Relaxed surfaces of La3Mn2Sb3O14 (R-3m)

Miller indices refer to the conventional cell with roughly a = 7.6 Å, c = 17.8 Å. A slab's termination, or an adsorbate's site, needn't be the most stable one. Unless it was free, the lattice is the bulk crystal's, which may come from another functional.

A (10-11) slab (6 La, 4 Mn, 28 O and 6 Sb atoms), relaxed in r2SCAN with the first 18 atoms held:
44
Lattice="7.3607 0 0 -3.4733 6.4897 0 0 0 26.531" pbc="T T F"
O -0.057 1.972 11.478
O 2.122 5.609 11.478
O 4.404 1.771 11.551
Sb -1.53 3.121 12.021
La 2.151 3.121 12.021
Mn -3.266 6.366 12.021
Sb 0.414 6.366 12.021
O -0.102 4.47 12.491
O 2.18 0.633 12.564
O 4.358 4.269 12.564
O 4.404 0.038 13.967
O 5.932 2.589 13.967
O 7.304 0.034 14.181
O 2.02 3.199 14.405
La 2.151 0.916 15.095
Sb 5.831 0.916 15.095
Mn 0.414 4.161 15.095
La 4.094 4.161 15.095
O 4.315 4.88 7.863
O 2.237 0.712 8.116
O 0.008 4.38 8.178
O 5.281 1.074 8.537
La 0.031 2.076 8.938
La 2.245 5.27 8.866
Sb -1.54 5.355 8.947
Mn 3.564 1.612 9.059
O 2.299 2.9 9.646
O -1.615 3.68 10.122
O -2.96 6.247 10.085
O -0.107 6.196 10.149
O -1.197 5.184 15.878
O 4.352 1.809 15.966
O -0.075 1.851 16.116
O 2.381 5.796 16.299
O 0.735 3.981 17.574
O 3.973 3.997 17.593
O 2.21 1.542 17.676
Sb 0.337 2.083 18.005
Mn 4.139 2.088 18.013
La -1.299 5.268 18.196
Sb 2.331 5.353 18.325
O 4.269 0.223 18.48
O 0.109 0.207 18.562
O -1.392 2.706 18.66
